Relaxed structures: amorphous Ge20Sb20S50Se10

A learned potential made each cell by melting and quenching, and DFT then relaxed it at 0 K.

A cell of the glass, with its volume free (20 Ge, 50 S, 20 Sb and 10 Se atoms), relaxed in r2SCAN+rVV10:
100
Lattice="14.1155 0 0 0 14.1155 0 0 0 14.1155" pbc="T T T"
S 5.113 5.878 0.24
S 7.263 13.679 0.225
Sb 0.92 13.91 0.276
S 9.456 4.131 0.367
Se 11.114 7.444 0.433
Sb 8.689 6.468 0.756
Ge 4.722 3.76 0.924
Sb 12.454 4.403 1.343
Ge 10.429 13.237 1.297
S 3.769 13.448 1.314
S 5.939 10.471 1.403
Ge 12.375 1.71 1.594
S 0.87 11.682 1.68
S 6.547 2.767 1.753
S 2.563 8.409 1.994
Sb 9.45 9.706 2.021
Ge 6.853 12.411 2.018
S 0.706 4.686 2.153
Sb 12.381 10.105 2.318
S 10.328 1.236 2.351
S 0.136 1.144 2.723
Sb 3.032 10.784 2.697
S 8.852 11.999 2.945
Ge 4.233 0.54 3.207
Se 11.796 12.44 3.312
Sb 4.84 3.224 3.483
S 9.243 5.553 3.845
Se 5.594 7.545 3.931
Se 6.105 13.405 3.982
Ge 0.319 5.574 4.114
Ge 3.22 7.9 4.062
S 13.208 7.45 4.214
Ge 13.787 13.634 4.367
S 2.664 13.491 4.472
Sb 10.203 3.31 4.739
S 9.584 9.193 4.93
S 2.558 9.811 5.046
Se 2.436 5.921 5.137
Se 8 1.984 5.17
S 1.752 2.548 5.495
S 13.063 4.541 5.579
S 12.32 0.961 5.672
Sb 9.878 6.824 5.842
S 13.061 10.514 5.767
Ge 6.154 8.094 6.179
Ge 2.72 0.69 6.287
Ge 13.762 2.508 6.262
Sb 14.049 8.317 6.406
S 6.372 10.323 6.412
Ge 10.877 10.332 6.378
Se 5.023 0.822 6.757
Se 9.954 12.408 7.02
S 7.72 6.815 7.061
S 10.051 3.998 7.201
Ge 8.18 2.771 7.388
S 4.342 7.757 7.46
Sb 4.317 10.198 7.756
S 6.408 3.945 8.13
S 1.666 14.078 8.089
S 12.414 7.52 8.158
S 13.611 2.784 8.47
S 2.993 3.55 8.501
Ge 11.345 9.439 8.526
Ge 4.894 2.346 8.622
Se 8.466 1.003 8.963
Ge 1.469 1.994 9.124
Sb 8.86 11.665 9.329
S 9.31 9.256 9.457
Sb 12.771 11.466 9.674
S 5.593 10.145 9.959
Sb 10.617 1.695 10.321
S 0.301 5.505 10.288
S 2.361 8.408 10.303
S 4.84 1.271 10.522
S 10.124 4.133 10.637
S 5.279 6.445 10.556
S 10.739 12.253 10.885
Ge 4.473 8.524 10.968
S 13.467 9.558 11.031
Se 1.353 1.858 11.425
Ge 3.518 3.109 11.6
Sb 1.99 6.377 11.773
S 6.754 3.614 12
Sb 12.674 6.026 11.978
S 1.006 12.559 12.199
Ge 8.947 3.468 12.422
Ge 6.277 5.749 12.418
S 9.46 1.303 12.462
S 8.112 7.005 12.536
Sb 10.813 9.398 12.668
Sb 0.701 10.313 13.035
S 4.343 9.028 13.124
Sb 5.956 10.919 13.066
S 13.06 3.897 13.169
Sb 5.009 13.75 13.33
S 0.253 7.211 13.357
S 9.089 10.62 13.843
S 12.625 0.334 13.921
S 3.221 2.618 13.932
S 12.461 10.807 13.999

A cell of the glass, with its volume free (20 Ge, 50 S, 20 Sb and 10 Se atoms), relaxed in r2SCAN+rVV10:
100
Lattice="13.9968 0 0 0 13.9968 0 0 0 13.9968" pbc="T T T"
Ge 13.63 11.797 0.174
S 8.645 8.121 0.324
Se 5.594 10.116 0.357
S 10.67 2.546 0.527
S 11.473 5.981 0.695
S 0.563 9.846 0.743
S 0.302 3.046 0.779
S 0.85 13.538 0.786
S 1.484 6.356 0.865
Sb 2.492 4.075 0.951
S 11.617 11.63 1.239
S 7.938 4.644 1.257
Ge 9.394 6.321 1.409
S 6.269 13.303 1.442
Sb 7.804 1.214 2.046
Ge 7.201 8.917 2.241
Sb 3.953 10.989 2.295
S 8.752 10.665 2.423
Sb 12.858 9.43 2.55
S 5.878 2.551 2.732
S 3.352 8.652 2.722
S 5.247 6.07 3.01
Ge 7.246 12.123 3.087
Ge 6.835 4.51 3.225
S 2.099 4.144 3.481
S 9.505 6.92 3.537
S 12.432 0.695 3.597
S 10.321 3.231 3.944
S 13.775 11.251 3.869
S 0.27 7.687 3.99
S 5.679 10.85 4.048
Sb 1.312 0.88 4.286
Sb 11.721 12.553 4.404
Se 7.935 13.95 4.427
Ge 8.931 4.944 4.513
Ge 3.808 5.149 4.462
Ge 2.324 8.372 4.701
S 3.831 0.74 4.754
Sb 10.284 1.464 5.674
Sb 12.638 6.9 5.711
S 5.285 4.096 5.775
S 3.085 6.674 5.917
S 11.32 8.925 5.862
S 2.652 10.173 5.972
Sb 0.482 2.999 6.115
S 1.237 13.26 6.137
Ge 4.378 2.073 6.393
S 7.074 8.021 6.365
S 9.787 5.373 6.545
Ge 13.087 13.217 6.617
Sb 7.907 2.876 6.955
S 9.536 11.437 7.01
Se 12.638 1.537 7.43
S 6.148 1.188 7.51
Se 5.852 11.656 7.452
Ge 11.409 10.269 7.747
Se 2.479 2.724 7.755
Sb 8.971 7.348 7.788
Ge 6.122 9.338 7.914
Ge 2.534 9.396 8.069
S 12.999 11.746 8.333
S 0.887 7.972 8.456
Ge 7.985 11.633 8.575
S 4.361 8.281 8.753
S 2.281 11.286 9.212
Se 11.01 4.675 9.303
S 7.599 5.847 9.426
S 7.615 9.653 9.612
Sb 8.692 3.543 9.702
Se 11.377 8.978 9.778
Se 8.65 13.349 9.993
S 4.649 2.647 10.29
S 4.543 13.604 10.417
Sb 13.927 9.184 10.45
Sb 4.278 5.041 10.798
Sb 4.176 11.155 10.76
S 11.139 1.476 11.108
Sb 12.478 3.491 11.102
Se 1.094 0.939 11.247
Sb 8.581 7.06 11.712
S 2.027 4.63 11.815
S 6.141 7.596 11.765
S 13.463 7.164 11.851
Se 12.736 11.916 11.973
Ge 3.023 13.934 12.043
S 2.963 8.241 12.18
Sb 7.153 13.095 12.159
Ge 5.301 2.385 12.398
S 8.889 4.768 12.451
S 7.346 1.522 12.647
Ge 1.466 6.626 12.669
S 2.806 11.821 12.729
S 5.504 4.55 12.903
Sb 10.483 11.097 13.082
Ge 11.018 4.31 13.238
Ge 11.492 0.763 13.316
Ge 13.984 1.225 13.426
S 9.294 13.201 13.467
S 3.91 1.198 13.696
Sb 4.766 7.641 13.799

A cell of the glass, with its volume free (20 Ge, 50 S, 20 Sb and 10 Se atoms), relaxed in r2SCAN+rVV10:
100
Lattice="14.1015 0 0 0 14.1015 0 0 0 14.1015" pbc="T T T"
S 8.927 3.212 0.002
Se 13.556 6.989 0.029
Sb 0.276 4.472 0.16
S 10.474 8.881 0.158
S 13.975 0.155 0.296
Ge 6.965 2.168 0.264
S 13.831 10.406 0.687
S 2.436 5.394 0.806
Se 7.559 0.044 1.1
Ge 5.329 13.326 1.058
Ge 13.174 12.407 1.323
Se 5.154 3.024 1.432
Sb 7.497 8.633 1.368
S 10.966 11.972 1.442
Ge 8.892 4.723 1.638
S 7.222 6.159 1.552
S 5.906 11.241 1.696
S 10.933 5.556 1.848
Sb 11.762 9.696 2.078
Sb 3.868 10.025 2.411
S 13.841 3.725 2.451
S 5.382 8.125 2.672
S 10.568 0.685 3.085
S 2.629 1.408 3.222
Ge 4.402 0.034 3.251
S 13.818 12.865 3.397
Sb 1.873 4.315 3.515
Se 8.97 9.208 3.512
Se 8.335 3.557 3.644
Sb 8.544 11.799 3.95
Ge 11.842 13.425 4.292
S 6.254 0.677 4.362
S 1.084 6.625 4.461
Ge 3.524 7.261 4.498
Se 3.598 12.513 4.843
Sb 10.888 2.293 4.956
Sb 8.168 5.796 5.035
S 10.687 11.751 5.212
S 0.463 10.049 5.275
Se 4.576 5.15 5.426
S 10.678 6.009 5.365
Sb 1.806 0.953 5.551
S 0.843 3.294 5.621
Sb 12.515 8.758 5.593
S 12.545 0.644 5.922
S 7.184 11.408 5.97
S 3.925 8.988 6.065
S 8.996 1.271 6.324
Sb 5.656 13.331 6.264
Sb 13.84 6.373 6.568
Ge 1.918 9.393 6.845
S 3.663 1.812 6.99
S 8.212 4.643 7.214
Sb 2.95 4.179 7.264
Ge 10.378 5.178 7.405
S 12.046 9.806 7.789
Se 11.767 3.238 7.869
S 8.502 8.435 7.854
S 1.295 7.571 8.016
Ge 9.991 1.655 8.243
S 2.214 11.166 8.203
Ge 10.47 8.522 8.759
S 10.755 13.705 8.838
S 11.285 6.413 9.017
S 5.495 7.224 9.043
Ge 13.994 1.097 9.236
S 5.423 10.843 9.399
S 6.955 13.891 9.375
S 4.647 3.789 9.469
Sb 7.799 11.478 9.505
S 1.092 3.019 9.62
Sb 0.137 11.147 9.557
Sb 7.745 6.493 9.756
S 9.017 2.711 9.953
Ge 2.935 8.53 10.265
Sb 3.16 1.99 10.481
Ge 4.726 5.806 10.59
S 1.222 13.545 10.726
S 10.516 9.404 10.792
Ge 7.908 1.024 10.915
Ge 11.043 13.954 11.013
S 2.696 6.394 11.235
Se 0.701 9.352 11.232
S 12.603 1.502 11.351
Ge 5.386 11.135 11.646
S 6.44 5.618 11.938
Sb 8.708 8.113 11.935
S 12.168 12.228 11.91
S 7.6 11.153 11.98
Se 6.083 1.806 12.158
S 9.314 0.025 12.344
S 10.079 6.031 12.344
Ge 13.72 13.802 12.261
S 4.568 9.138 12.366
S 2.592 2.432 12.824
Sb 4.061 13.246 12.763
Ge 4.03 4.204 13.535
S 2.319 11.855 13.772
Sb 2.654 9.399 13.927
Ge 11.214 6.78 14.076

A cell of the glass, with its volume free (20 Ge, 50 S, 20 Sb and 10 Se atoms), relaxed in r2SCAN+rVV10:
100
Lattice="14.2006 0 0 0 14.2006 0 0 0 14.2006" pbc="T T T"
Se 4.108 6.239 0.2
Ge 13.654 7.172 0.181
S 10.171 13.247 0.164
S 13.234 0.685 0.334
Sb 6.069 2.958 0.36
S 4.846 12.452 0.406
S 2.704 1.111 0.456
Sb 8.753 4.079 0.621
Sb 2.367 12.846 0.563
Sb 7.715 13.575 0.581
Ge 9.749 7.461 0.716
Ge 4.327 8.544 0.654
S 13.106 9.24 0.824
S 2.361 9.556 0.815
Sb 0.77 3.834 1.339
Ge 11.468 0.134 1.601
S 0.629 6.291 1.833
S 5.792 8.853 2.274
S 10.038 1.694 2.371
Ge 3.516 1.789 2.425
S 5.78 1.698 2.458
S 2.975 3.953 2.474
Ge 8.356 5.233 3.017
Sb 1.631 10.561 3.042
Se 9.536 7.329 3.085
S 12.565 13.246 3.204
S 12.293 4.524 3.33
Se 6.016 5.227 3.534
S 3.753 11.531 3.655
Ge 5.256 7.432 3.893
Ge 10.886 2.977 4.032
S 8.924 13.136 4.038
Se 2.644 0.756 4.353
Se 3.023 6.842 4.389
S 10.837 10.307 4.481
Sb 8.386 10.735 4.492
Ge 10.987 12.552 4.656
Se 8.902 3.907 4.916
Sb 13.845 3.599 5.114
S 12.081 1.909 5.538
S 6.204 8.586 5.499
Sb 2.225 9.047 5.478
Sb 4.298 2.156 5.814
S 1.192 12.184 5.889
Ge 3.516 11.491 6.014
S 5.617 0.121 6.319
S 13.068 5.307 6.715
S 11.416 13.005 6.765
S 8.174 11.084 6.916
S 2.425 4.641 7.133
Sb 14.16 8.931 7.426
S 0.44 1.605 7.476
Sb 6.084 7.087 7.474
Ge 10.459 10.915 7.533
S 8.858 1.498 7.653
Ge 6.779 0.846 8.067
Ge 0.569 5.287 8.146
S 3.942 8.077 8.159
Sb 0.541 12.573 8.22
Sb 2.713 2.385 8.253
Sb 8.18 3.773 8.362
S 5.907 2.852 8.727
S 9.45 7.893 8.719
Se 2.96 13.517 8.751
S 1.255 10.328 8.963
S 0.648 7.293 9.083
Sb 7.303 9.074 9.056
S 11.485 2.14 9.227
Ge 13.705 2.187 9.432
S 6.689 13.412 9.536
S 9.729 11.531 9.879
S 11.645 5.674 10.022
S 0.33 4.136 10.059
Ge 12.03 11.034 10.286
S 6.454 7.074 10.5
Sb 4.114 7.816 10.604
Ge 10.964 3.703 10.766
Ge 8.697 13.555 10.761
S 3.317 5.494 10.855
S 0.115 0.78 11.037
Se 8.617 3.649 10.959
Sb 9.953 7.153 10.986
S 4.512 11.362 10.97
S 11.97 8.752 11.337
Sb 3.594 13.627 11.269
Sb 12.119 0.721 12.299
S 0.684 7.326 12.509
S 12.43 11.73 12.519
S 1.669 12.62 12.465
S 11.908 3.149 12.687
S 7.723 12.069 12.731
Ge 2.342 5.848 12.826
Ge 5.572 11.276 12.878
S 7.154 1.168 13.233
S 1.506 3.841 13.203
S 5.787 9.109 13.214
Ge 11.737 9.809 13.334
Se 11.526 6.123 13.959
Se 7.872 6.4 13.958
S 9.652 9.565 14.12

A cell of the glass, with its volume free (20 Ge, 50 S, 20 Sb and 10 Se atoms), relaxed in r2SCAN+rVV10:
100
Lattice="14.0325 0 0 0 14.0325 0 0 0 14.0325" pbc="T T T"
Se 6.914 10.52 0.1
Sb 1.021 0.312 0.323
Ge 4.659 9.406 0.316
Sb 10.182 12.799 0.317
Ge 4.188 6.217 0.406
Ge 6.86 12.855 0.757
S 5.93 7.455 0.887
S 4.476 4.101 1.004
Ge 11.044 4.077 0.997
S 1.241 10.57 1.302
Se 4.831 13.812 1.26
Se 2.255 7.167 1.468
Se 12.495 2.414 1.717
Sb 0.502 4.066 1.762
S 11.692 10.848 1.88
Sb 6.721 4.551 1.985
Sb 10.45 8.612 1.984
S 13.557 13.626 2.144
S 8.551 12.713 2.209
S 4.438 10.193 2.501
S 9.843 5.223 2.58
Ge 6.591 1.816 2.877
Sb 13.161 7.775 2.871
S 1.884 2.565 3.143
Ge 3.29 8.44 3.236
S 9.038 1.823 3.289
S 13.33 5.393 3.478
Sb 0.392 11.61 3.458
Ge 9.629 3.77 4.267
S 9.837 8.895 4.343
S 2.121 13.142 4.381
Sb 0.521 0.999 4.485
S 1.676 9.242 4.541
S 4.622 7.275 4.582
S 10.882 12.864 4.628
Sb 3.725 4.972 4.906
Ge 10.119 0.867 5.092
S 5.78 1.961 5.072
S 7.505 11.396 5.064
Sb 11.791 7.899 5.439
Se 11.441 2.777 5.499
S 8.192 4.848 5.555
S 12.754 10.065 6.124
Ge 9.259 12.278 6.099
S 1.717 5.508 6.267
Ge 6.606 3.467 6.46
S 4.309 10.946 6.454
S 1.878 1.681 6.596
Ge 2.78 9.011 6.721
S 8.809 0.337 6.808
Ge 6.469 10.565 6.852
S 5.087 5.014 6.955
S 7.212 8.502 7.178
Ge 1.372 3.655 7.451
S 1.562 10.822 7.783
S 9.88 10.965 7.763
Se 12.74 13.831 7.753
S 13.211 4.012 7.988
Ge 13.695 9.775 8.12
S 7.104 2.645 8.497
S 13.854 7.576 8.471
S 4.143 0.015 8.621
S 6.722 11.813 8.684
Ge 11.375 12.239 8.854
S 4.172 7.579 9.107
Sb 4.263 11.57 9.145
Sb 11.358 1.445 9.229
Ge 6.396 7.835 9.159
S 2.558 3.45 9.32
S 7.654 5.994 9.286
Sb 2.028 1.071 9.792
Sb 5.952 4.375 9.943
S 12.629 10.72 9.877
Ge 13.054 4.15 10.229
S 10.879 4.68 10.407
S 10.334 13.516 10.351
Ge 13.768 7.489 10.718
Sb 5.486 0.555 10.756
Se 13.176 1.961 11.146
S 0.466 5.455 11.265
Se 6.749 8.812 11.273
S 11.664 7.999 11.395
Sb 3.729 8.531 11.463
S 1.115 8.916 11.628
S 1.766 12.317 11.6
S 5.106 12.295 11.635
Sb 7.672 11.363 11.673
S 3.511 1.573 11.761
S 7.029 3.17 11.869
Ge 10.89 6.058 12.175
S 3.79 6.182 12.225
Sb 13.553 12.823 12.455
Se 10.093 10.659 12.928
Se 8.737 6.487 13.008
S 8.031 13.777 13.092
Ge 7.956 4.28 13.607
S 9.751 2.905 13.69
S 12.228 5.624 13.936
Sb 13.164 10.252 13.931
Sb 2.943 12.164 13.93

A cell of the glass, with its volume free (20 Ge, 50 S, 20 Sb and 10 Se atoms), relaxed in r2SCAN+rVV10:
100
Lattice="13.9412 0 0 0 13.9412 0 0 0 13.9412" pbc="T T T"
Sb 8.549 0.018 0.028
S 8.66 2.502 0.044
S 7.638 7.883 0.245
S 5.285 0.436 0.312
S 2.475 5.953 0.402
Sb 12.84 9.816 0.492
Ge 12.208 2.092 0.554
Se 11.021 13.13 0.597
S 13.572 4.026 1.292
S 0.276 12.469 1.352
S 1.093 9.196 1.501
S 3.8 11.428 1.528
Ge 6.713 9.353 1.901
Sb 0.29 0.904 2.052
S 8.956 10.24 2.127
Se 7.053 4.661 2.369
Ge 1.802 11.155 2.36
Se 8.233 0.212 2.699
Ge 2.458 5.902 2.655
S 10.153 6.835 2.722
Ge 4.977 13.025 2.841
S 3.904 7.583 2.899
Sb 10.36 12.752 3.039
S 3.263 3.914 3.277
S 11.065 3.567 3.356
Ge 10.101 8.93 3.516
Ge 8.274 6.151 3.706
Se 0.387 6.606 3.653
S 12.17 9.729 3.689
S 12.608 0.267 3.917
S 3.252 0.3 3.964
S 7.027 7.981 4.167
Se 5.658 11.16 4.425
Sb 5.402 4.196 4.497
Sb 8.996 2.914 4.583
S 1.672 10.958 4.625
Ge 12.125 2.279 4.823
Sb 4.889 7.071 5.075
Se 0.4 2.889 5.445
Ge 2.51 12.873 5.467
Ge 0.294 5.25 5.593
S 8.523 5.164 5.676
S 9.543 8.924 5.669
Se 6.769 0.759 6.148
Sb 11.873 9.468 6.171
S 10.537 1.985 6.341
Ge 5.948 12.471 6.29
S 12.173 5.806 6.375
S 0.783 13.674 6.68
S 3.79 3.043 6.751
S 11.405 11.782 6.824
S 1.966 5.873 6.893
S 3.905 12.662 7.247
S 7.217 11.012 7.477
Sb 4.46 9.597 7.972
Sb 5.265 1.619 8.15
Ge 2.203 3.898 8.192
S 6.877 3.56 8.534
Ge 12.033 5.447 8.571
S 5.989 7.807 8.817
Sb 12.716 11.401 8.909
Ge 1.13 13.691 8.883
S 9.882 5.823 8.967
S 9.678 9.269 8.976
Sb 9.534 13.688 9.119
S 12.727 3.406 9.151
S 2.601 8.393 9.226
S 12.868 13.794 9.386
Se 12.923 7.477 9.704
Ge 6.924 11.523 9.658
S 1.726 11.798 9.917
S 4.753 11.07 9.983
Ge 10.296 11.217 10.032
S 7.197 13.728 9.954
Se 2.347 1.247 10.244
Ge 4.29 7.344 10.174
S 3.858 5.121 10.263
Ge 5.955 4.277 10.411
Sb 10.413 7.582 10.634
Ge 12.839 3.505 11.43
S 7.298 5.75 11.435
Se 10.372 0.574 11.474
S 5.644 2.402 11.562
Sb 9.168 2.899 11.625
S 0.657 4.875 11.734
Sb 7.541 9.887 11.679
Sb 1.971 13.169 11.982
Sb 0.458 7.878 12.126
Sb 4.981 13.096 12.065
S 4.509 8.17 12.224
S 13.748 10.298 12.174
S 9.834 10.787 12.187
S 11.031 4.464 12.287
S 13.407 1.652 12.456
S 6.264 11.293 13.292
Sb 5.851 6.431 13.403
S 2.478 2.272 13.614
S 12.609 7.413 13.663
Ge 1.24 4.156 13.805
Sb 4.863 2.813 13.893
